Relaxed structures from a DFT study of H2 adsorbed on Ru(0001) precovered with 9.8 CO per nm²

They can include metastable forms and reference structures, such as a clean host or a free molecule. Learned potentials proposed many of the starting structures, and made any amorphous part.

A slab (C10H2O10Ru64), relaxed in rev-vdW-DF2 with the first 32 atoms held:
86
Lattice="10.8425 0 0 -5.4212 9.3898 0 0 0 22.5" pbc="T T F"
Ru 0 1.565 6
Ru 2.711 1.565 6
Ru 5.421 1.565 6
Ru 8.132 1.565 6
Ru -1.355 3.912 6
Ru 1.355 3.912 6
Ru 4.066 3.912 6
Ru 6.777 3.912 6
Ru -2.711 6.26 6
Ru 0 6.26 6
Ru 2.711 6.26 6
Ru 5.421 6.26 6
Ru -4.066 8.607 6
Ru -1.355 8.607 6
Ru 1.355 8.607 6
Ru 4.066 8.607 6
Ru 1.355 0.783 8.138
Ru 4.066 0.783 8.138
Ru 6.777 0.783 8.138
Ru 9.487 0.783 8.138
Ru 0 3.13 8.138
Ru 2.711 3.13 8.138
Ru 5.421 3.13 8.138
Ru 8.132 3.13 8.138
Ru -1.355 5.477 8.138
Ru 1.355 5.477 8.138
Ru 4.066 5.477 8.138
Ru 6.777 5.477 8.138
Ru -2.711 7.825 8.138
Ru 0 7.825 8.138
Ru 2.711 7.825 8.138
Ru 5.421 7.825 8.138
Ru 8.163 1.555 10.246
Ru 1.361 3.901 10.237
Ru 6.775 3.91 10.238
Ru 2.717 6.261 10.238
Ru -1.337 8.602 10.226
Ru 1.367 8.595 10.246
Ru -0.007 1.57 10.259
Ru 2.73 1.557 10.26
Ru 5.422 1.571 10.256
Ru -1.332 3.892 10.26
Ru 4.079 3.885 10.26
Ru -2.714 6.254 10.259
Ru 0.015 6.259 10.265
Ru 5.454 6.262 10.257
Ru -4.053 8.596 10.25
Ru 4.075 8.61 10.25
Ru 5.435 3.12 12.35
Ru -1.342 5.454 12.334
Ru 6.788 5.472 12.348
Ru 1.342 0.79 12.376
Ru 4.085 0.797 12.408
Ru 6.802 0.787 12.364
Ru 9.505 0.799 12.361
Ru -0.004 3.105 12.355
Ru 2.741 3.11 12.44
Ru 8.152 3.129 12.42
Ru 1.379 5.498 12.417
Ru 4.106 5.459 12.361
Ru -2.717 7.806 12.405
Ru 0.04 7.813 12.419
Ru 2.713 7.807 12.401
Ru 5.458 7.808 12.437
C 1.438 3.961 13.844
C 4.09 8.498 13.847
C 3.948 2.316 13.923
C 1.242 6.962 13.949
C -4.051 7.131 13.913
C -1.337 8.513 13.869
H -0.936 5.345 14.113
H -1.676 5.739 14.107
C 6.742 0.714 14.279
C 1.289 0.813 14.295
C 8.204 3.249 14.313
C 4.154 5.424 14.28
O 1.197 3.863 15.004
O 4.039 8.704 15.014
O 4.146 2.363 15.085
O 6.831 6.919 15.075
O 1.308 6.979 15.125
O -1.374 8.557 15.052
O 6.699 0.662 15.425
O 1.275 0.817 15.443
O 4.162 5.415 15.428
O 8.249 3.339 15.463

A slab (C10H2O10Ru64), relaxed in rev-vdW-DF2 with the first 32 atoms held:
86
Lattice="10.8425 0 0 -5.4212 9.3898 0 0 0 22.5" pbc="T T F"
Ru 0 1.565 6
Ru 2.711 1.565 6
Ru 5.421 1.565 6
Ru 8.132 1.565 6
Ru -1.355 3.912 6
Ru 1.355 3.912 6
Ru 4.066 3.912 6
Ru 6.777 3.912 6
Ru -2.711 6.26 6
Ru 0 6.26 6
Ru 2.711 6.26 6
Ru 5.421 6.26 6
Ru -4.066 8.607 6
Ru -1.355 8.607 6
Ru 1.355 8.607 6
Ru 4.066 8.607 6
Ru 1.355 0.783 8.138
Ru 4.066 0.783 8.138
Ru 6.777 0.783 8.138
Ru 9.487 0.783 8.138
Ru 0 3.13 8.138
Ru 2.711 3.13 8.138
Ru 5.421 3.13 8.138
Ru 8.132 3.13 8.138
Ru -1.355 5.477 8.138
Ru 1.355 5.477 8.138
Ru 4.066 5.477 8.138
Ru 6.777 5.477 8.138
Ru -2.711 7.825 8.138
Ru 0 7.825 8.138
Ru 2.711 7.825 8.138
Ru 5.421 7.825 8.138
Ru 8.139 1.547 10.245
Ru 0.005 1.558 10.24
Ru 5.429 1.556 10.238
Ru -1.337 3.919 10.234
Ru 6.767 3.922 10.236
Ru 0.009 6.246 10.245
Ru 5.427 6.246 10.246
Ru 2.718 6.263 10.236
Ru 2.719 1.549 10.264
Ru 1.354 3.919 10.266
Ru 4.079 3.915 10.268
Ru -2.702 6.259 10.258
Ru -4.047 8.611 10.253
Ru -1.362 8.614 10.256
Ru 1.373 8.61 10.255
Ru 4.058 8.612 10.255
Ru 2.714 3.107 12.338
Ru 8.134 3.137 12.328
Ru 1.384 0.765 12.351
Ru 4.036 0.76 12.352
Ru 6.799 0.773 12.43
Ru 9.478 0.773 12.427
Ru 0 3.156 12.424
Ru 5.43 3.159 12.427
Ru -1.337 5.472 12.411
Ru 1.333 5.47 12.414
Ru 4.095 5.468 12.423
Ru 6.771 5.471 12.402
Ru -0.016 7.834 12.362
Ru 2.713 7.85 12.415
Ru 5.446 7.835 12.36
Ru -2.707 7.866 12.359
C -0.017 1.625 13.842
C 5.473 1.616 13.84
C -2.688 6.179 13.833
C 2.736 6.232 13.869
C 8.114 0.017 13.951
C 0.097 4.618 13.95
C 5.247 4.6 13.963
H 2.757 2.609 14.1
H 2.653 3.443 14.137
C 8.126 3.139 14.256
C -0.044 7.841 14.282
C 5.47 7.843 14.28
O 0.178 1.509 15.006
O 5.244 1.498 14.998
O -2.718 6.36 15.004
O 8.134 0.009 15.129
O 5.326 4.636 15.137
O 0.061 4.654 15.127
O 2.706 6.254 15.052
O 8.121 3.139 15.403
O -0.047 7.836 15.429
O 5.468 7.84 15.428

A slab (C10H2O10Ru64), relaxed in rev-vdW-DF2 with the first 32 atoms held:
86
Lattice="10.8425 0 0 -5.4212 9.3898 0 0 0 22.5" pbc="T T F"
Ru 0 1.565 6
Ru 2.711 1.565 6
Ru 5.421 1.565 6
Ru 8.132 1.565 6
Ru -1.355 3.912 6
Ru 1.355 3.912 6
Ru 4.066 3.912 6
Ru 6.777 3.912 6
Ru -2.711 6.26 6
Ru 0 6.26 6
Ru 2.711 6.26 6
Ru 5.421 6.26 6
Ru -4.066 8.607 6
Ru -1.355 8.607 6
Ru 1.355 8.607 6
Ru 4.066 8.607 6
Ru 1.355 0.783 8.138
Ru 4.066 0.783 8.138
Ru 6.777 0.783 8.138
Ru 9.487 0.783 8.138
Ru 0 3.13 8.138
Ru 2.711 3.13 8.138
Ru 5.421 3.13 8.138
Ru 8.132 3.13 8.138
Ru -1.355 5.477 8.138
Ru 1.355 5.477 8.138
Ru 4.066 5.477 8.138
Ru 6.777 5.477 8.138
Ru -2.711 7.825 8.138
Ru 0 7.825 8.138
Ru 2.711 7.825 8.138
Ru 5.421 7.825 8.138
Ru 0.004 1.569 10.24
Ru 5.416 1.556 10.232
Ru -2.7 6.254 10.239
Ru 2.726 6.259 10.241
Ru -4.062 8.602 10.246
Ru 2.718 1.553 10.251
Ru 8.132 1.553 10.255
Ru -1.339 3.916 10.258
Ru 1.344 3.9 10.26
Ru 4.075 3.919 10.25
Ru 6.769 3.906 10.255
Ru -0.013 6.245 10.258
Ru 5.418 6.231 10.256
Ru -1.359 8.611 10.254
Ru 1.37 8.602 10.251
Ru 4.047 8.613 10.261
Ru 4.068 5.469 12.347
Ru 2.709 7.825 12.347
Ru 1.371 0.767 12.424
Ru 4.045 0.77 12.391
Ru 6.787 0.76 12.421
Ru 9.457 0.762 12.431
Ru -0.012 3.139 12.356
Ru 2.7 3.134 12.373
Ru 5.409 3.147 12.421
Ru 8.164 3.144 12.372
Ru -1.357 5.462 12.356
Ru 1.326 5.458 12.363
Ru 6.75 5.458 12.43
Ru -2.713 7.845 12.43
Ru 0.001 7.805 12.371
Ru 5.378 7.794 12.362
C 8.105 0.131 13.928
C 0.028 1.443 13.853
C 5.502 1.597 13.869
C 5.527 4.607 13.928
C -2.803 6.322 13.858
H 1.751 5.701 14.047
C -2.86 9.296 13.954
H 0.964 5.257 14.066
C 2.709 3.132 14.286
C 8.238 3.186 14.291
C 5.269 7.734 14.278
C -0.004 7.815 14.285
O 5.407 1.555 15.049
O 0.008 1.667 15.018
O -2.625 6.212 15.025
O 5.367 4.696 15.093
O -2.783 9.347 15.128
O 2.686 9.328 15.091
O 2.709 3.134 15.435
O 8.258 3.197 15.438
O 5.227 7.71 15.426
O -0.004 7.815 15.434

A slab (C10H2O10Ru64), relaxed in rev-vdW-DF2 with the first 32 atoms held:
86
Lattice="10.8425 0 0 -5.4212 9.3898 0 0 0 22.5" pbc="T T F"
Ru 0 1.565 6
Ru 2.711 1.565 6
Ru 5.421 1.565 6
Ru 8.132 1.565 6
Ru -1.355 3.912 6
Ru 1.355 3.912 6
Ru 4.066 3.912 6
Ru 6.777 3.912 6
Ru -2.711 6.26 6
Ru 0 6.26 6
Ru 2.711 6.26 6
Ru 5.421 6.26 6
Ru -4.066 8.607 6
Ru -1.355 8.607 6
Ru 1.355 8.607 6
Ru 4.066 8.607 6
Ru 1.355 0.783 8.138
Ru 4.066 0.783 8.138
Ru 6.777 0.783 8.138
Ru 9.487 0.783 8.138
Ru 0 3.13 8.138
Ru 2.711 3.13 8.138
Ru 5.421 3.13 8.138
Ru 8.132 3.13 8.138
Ru -1.355 5.477 8.138
Ru 1.355 5.477 8.138
Ru 4.066 5.477 8.138
Ru 6.777 5.477 8.138
Ru -2.711 7.825 8.138
Ru 0 7.825 8.138
Ru 2.711 7.825 8.138
Ru 5.421 7.825 8.138
Ru 0.019 1.563 10.246
Ru 2.7 1.565 10.247
Ru -1.354 3.903 10.241
Ru 4.08 3.904 10.237
Ru -2.694 6.262 10.247
Ru 5.416 6.269 10.247
Ru -1.349 8.592 10.246
Ru 1.364 8.611 10.24
Ru 4.077 8.592 10.245
Ru 5.442 1.567 10.259
Ru 8.127 1.568 10.263
Ru 1.363 3.897 10.255
Ru 6.785 3.893 10.26
Ru -0.01 6.265 10.252
Ru 2.728 6.261 10.255
Ru -4.06 8.603 10.254
Ru 1.359 5.474 12.309
Ru 1.358 0.797 12.398
Ru 4.09 0.793 12.359
Ru 6.782 0.818 12.356
Ru 9.48 0.786 12.365
Ru 0.026 3.11 12.426
Ru 2.697 3.111 12.426
Ru 5.453 3.112 12.357
Ru 8.104 3.107 12.357
Ru -1.351 5.496 12.417
Ru 4.076 5.499 12.426
Ru 6.78 5.451 12.359
Ru -2.681 7.807 12.423
Ru -0.015 7.81 12.418
Ru 2.74 7.812 12.427
Ru 5.409 7.815 12.399
C -1.224 3.964 13.853
C 3.983 3.961 13.851
C -1.371 7.057 13.947
C 1.375 8.469 13.852
C -4.015 8.578 13.855
C 1.345 2.504 13.957
C 3.918 6.969 13.958
H 1.686 5.28 14.126
H 0.974 5.7 14.108
C 4.128 0.828 14.278
C 9.444 0.806 14.284
C 6.769 5.404 14.278
O -1.43 3.875 15.016
O 4.159 3.859 15.019
O -4.084 8.618 15.036
O 1.352 8.694 15.015
O 1.359 2.435 15.132
O -1.341 7.036 15.126
O 3.983 6.99 15.134
O 4.134 0.837 15.425
O 9.436 0.811 15.431
O 6.764 5.398 15.426

A slab (C10H2O10Ru64), relaxed in rev-vdW-DF2 with the first 32 atoms held:
86
Lattice="10.8425 0 0 -5.4212 9.3898 0 0 0 22.5" pbc="T T F"
Ru 0 1.565 6
Ru 2.711 1.565 6
Ru 5.421 1.565 6
Ru 8.132 1.565 6
Ru -1.355 3.912 6
Ru 1.355 3.912 6
Ru 4.066 3.912 6
Ru 6.777 3.912 6
Ru -2.711 6.26 6
Ru 0 6.26 6
Ru 2.711 6.26 6
Ru 5.421 6.26 6
Ru -4.066 8.607 6
Ru -1.355 8.607 6
Ru 1.355 8.607 6
Ru 4.066 8.607 6
Ru 1.355 0.783 8.138
Ru 4.066 0.783 8.138
Ru 6.777 0.783 8.138
Ru 9.487 0.783 8.138
Ru 0 3.13 8.138
Ru 2.711 3.13 8.138
Ru 5.421 3.13 8.138
Ru 8.132 3.13 8.138
Ru -1.355 5.477 8.138
Ru 1.355 5.477 8.138
Ru 4.066 5.477 8.138
Ru 6.777 5.477 8.138
Ru -2.711 7.825 8.138
Ru 0 7.825 8.138
Ru 2.711 7.825 8.138
Ru 5.421 7.825 8.138
Ru 5.415 1.574 10.244
Ru 8.146 1.57 10.244
Ru -1.353 3.898 10.244
Ru 1.363 3.925 10.236
Ru 4.075 3.897 10.244
Ru -2.721 6.26 10.244
Ru 5.439 6.259 10.244
Ru -1.338 8.598 10.235
Ru 4.059 8.594 10.236
Ru -0.004 1.568 10.257
Ru 2.724 1.565 10.253
Ru 6.783 3.909 10.278
Ru 0.021 6.263 10.265
Ru 2.702 6.265 10.268
Ru -4.059 8.596 10.253
Ru 1.363 8.588 10.265
Ru 1.358 0.781 12.27
Ru 4.06 0.806 12.438
Ru 6.778 0.764 12.364
Ru 9.498 0.81 12.434
Ru -0.018 3.107 12.435
Ru 2.732 3.107 12.435
Ru 5.41 3.122 12.392
Ru 8.151 3.119 12.399
Ru -1.339 5.486 12.363
Ru 1.358 5.513 12.356
Ru 4.057 5.483 12.368
Ru 6.778 5.491 12.393
Ru -2.734 7.819 12.438
Ru 0.03 7.807 12.355
Ru 2.681 7.805 12.356
Ru 5.452 7.819 12.435
C 6.798 3.899 13.834
C 1.361 3.751 13.869
C -1.478 8.678 13.87
C 4.211 8.684 13.871
C -1.177 2.245 13.974
C 3.841 2.216 13.982
C -4.064 7.302 13.982
C 6.775 0.732 14.281
C -1.318 5.502 14.282
C 4.03 5.499 14.285
O 6.77 3.914 15.019
O 1.356 4.001 15.026
O -1.27 8.558 15.029
O 3.991 8.564 15.027
O -1.255 2.289 15.147
O 3.936 2.268 15.153
O -4.062 7.194 15.153
O 6.774 0.732 15.428
O -1.325 5.499 15.429
O 4.03 5.498 15.432
H 1.499 6.688 16.172
H 1.116 7.335 16.175

A slab (C10H2O10Ru64), relaxed in rev-vdW-DF2 with the first 32 atoms held:
86
Lattice="10.8425 0 0 -5.4212 9.3898 0 0 0 25" pbc="T T F"
Ru 0 1.565 6
Ru 2.711 1.565 6
Ru 5.421 1.565 6
Ru 8.132 1.565 6
Ru -1.355 3.912 6
Ru 1.355 3.912 6
Ru 4.066 3.912 6
Ru 6.777 3.912 6
Ru -2.711 6.26 6
Ru 0 6.26 6
Ru 2.711 6.26 6
Ru 5.421 6.26 6
Ru -4.066 8.607 6
Ru -1.355 8.607 6
Ru 1.355 8.607 6
Ru 4.066 8.607 6
Ru 1.355 0.783 8.138
Ru 4.066 0.783 8.138
Ru 6.777 0.783 8.138
Ru 9.487 0.783 8.138
Ru 0 3.13 8.138
Ru 2.711 3.13 8.138
Ru 5.421 3.13 8.138
Ru 8.132 3.13 8.138
Ru -1.355 5.477 8.138
Ru 1.355 5.477 8.138
Ru 4.066 5.477 8.138
Ru 6.777 5.477 8.138
Ru -2.711 7.825 8.138
Ru 0 7.825 8.138
Ru 2.711 7.825 8.138
Ru 5.421 7.825 8.138
Ru 0.018 1.566 10.245
Ru 2.701 1.567 10.245
Ru -1.363 3.899 10.236
Ru 4.083 3.902 10.234
Ru -2.696 6.264 10.245
Ru 5.415 6.268 10.244
Ru -1.351 8.593 10.245
Ru 1.363 8.62 10.235
Ru 4.074 8.592 10.245
Ru 5.442 1.568 10.265
Ru 8.124 1.569 10.268
Ru 1.362 3.901 10.254
Ru 6.784 3.894 10.266
Ru -0.004 6.263 10.258
Ru 2.724 6.26 10.254
Ru -4.06 8.604 10.28
Ru 1.357 5.476 12.276
Ru 1.356 0.796 12.39
Ru 4.082 0.791 12.365
Ru 6.779 0.819 12.358
Ru 9.478 0.788 12.37
Ru 0.03 3.124 12.436
Ru 2.687 3.123 12.439
Ru 5.451 3.114 12.357
Ru 8.102 3.11 12.358
Ru -1.345 5.505 12.436
Ru 4.06 5.502 12.44
Ru 6.778 5.461 12.365
Ru -2.693 7.815 12.395
Ru -0.019 7.802 12.436
Ru 2.731 7.802 12.437
Ru 5.41 7.817 12.39
C -4.05 8.599 13.831
C -1.227 3.98 13.866
C 3.959 3.974 13.867
C 1.361 8.463 13.866
C 1.356 2.642 13.991
C -1.144 6.923 13.982
C 3.808 6.893 13.992
C 4.1 0.803 14.283
C 9.453 0.802 14.287
C 6.775 5.436 14.283
O 4.177 3.847 15.024
O -1.453 3.857 15.021
O -4.073 8.609 15.015
O 1.354 8.722 15.021
O 1.357 2.529 15.161
O 3.907 6.948 15.162
O -1.233 6.972 15.153
O 4.094 0.8 15.43
O 9.455 0.8 15.435
O 6.774 5.44 15.431
H 1.134 5.197 17.021
H 1.627 5.764 17.022

A slab (C10H2O10Ru64), relaxed in rev-vdW-DF2 with the first 32 atoms held:
86
Lattice="10.8425 0 0 -5.4212 9.3898 0 0 0 25" pbc="T T F"
Ru 0 1.565 6
Ru 2.711 1.565 6
Ru 5.421 1.565 6
Ru 8.132 1.565 6
Ru -1.355 3.912 6
Ru 1.355 3.912 6
Ru 4.066 3.912 6
Ru 6.777 3.912 6
Ru -2.711 6.26 6
Ru 0 6.26 6
Ru 2.711 6.26 6
Ru 5.421 6.26 6
Ru -4.066 8.607 6
Ru -1.355 8.607 6
Ru 1.355 8.607 6
Ru 4.066 8.607 6
Ru 1.355 0.783 8.138
Ru 4.066 0.783 8.138
Ru 6.777 0.783 8.138
Ru 9.487 0.783 8.138
Ru 0 3.13 8.138
Ru 2.711 3.13 8.138
Ru 5.421 3.13 8.138
Ru 8.132 3.13 8.138
Ru -1.355 5.477 8.138
Ru 1.355 5.477 8.138
Ru 4.066 5.477 8.138
Ru 6.777 5.477 8.138
Ru -2.711 7.825 8.138
Ru 0 7.825 8.138
Ru 2.711 7.825 8.138
Ru 5.421 7.825 8.138
Ru 0.018 1.565 10.244
Ru 2.699 1.566 10.243
Ru -1.362 3.899 10.234
Ru 4.083 3.903 10.234
Ru -2.696 6.265 10.245
Ru 5.415 6.27 10.243
Ru -1.352 8.592 10.245
Ru 1.363 8.62 10.235
Ru 4.076 8.592 10.244
Ru 5.442 1.568 10.266
Ru 8.123 1.57 10.268
Ru 1.362 3.902 10.254
Ru 6.784 3.893 10.266
Ru -0.004 6.263 10.257
Ru 2.723 6.26 10.254
Ru -4.06 8.604 10.278
Ru 1.357 5.477 12.275
Ru 1.356 0.798 12.393
Ru 4.082 0.792 12.364
Ru 6.779 0.819 12.355
Ru 9.477 0.789 12.369
Ru 0.03 3.123 12.437
Ru 2.687 3.123 12.441
Ru 5.452 3.113 12.353
Ru 8.101 3.11 12.355
Ru -1.345 5.505 12.436
Ru 4.06 5.501 12.441
Ru 6.777 5.458 12.364
Ru -2.69 7.813 12.398
Ru -0.019 7.802 12.436
Ru 2.731 7.802 12.437
Ru 5.408 7.816 12.394
C -4.051 8.598 13.833
C -1.213 3.989 13.87
C 3.931 3.992 13.876
C 1.361 8.441 13.871
C 1.352 2.616 13.986
C -1.176 6.939 13.974
C 3.84 6.914 13.984
C 4.107 0.812 14.282
C 9.447 0.807 14.286
C 6.773 5.428 14.282
O -1.447 3.863 15.023
O 4.15 3.864 15.032
O -4.072 8.613 15.017
O 1.354 8.701 15.026
O -1.26 6.987 15.146
O 1.356 2.504 15.157
O 3.94 6.969 15.154
O 4.111 0.816 15.429
O 9.443 0.812 15.434
O 6.774 5.425 15.429
H 0.103 5.255 17.606
H 0.577 4.678 17.684
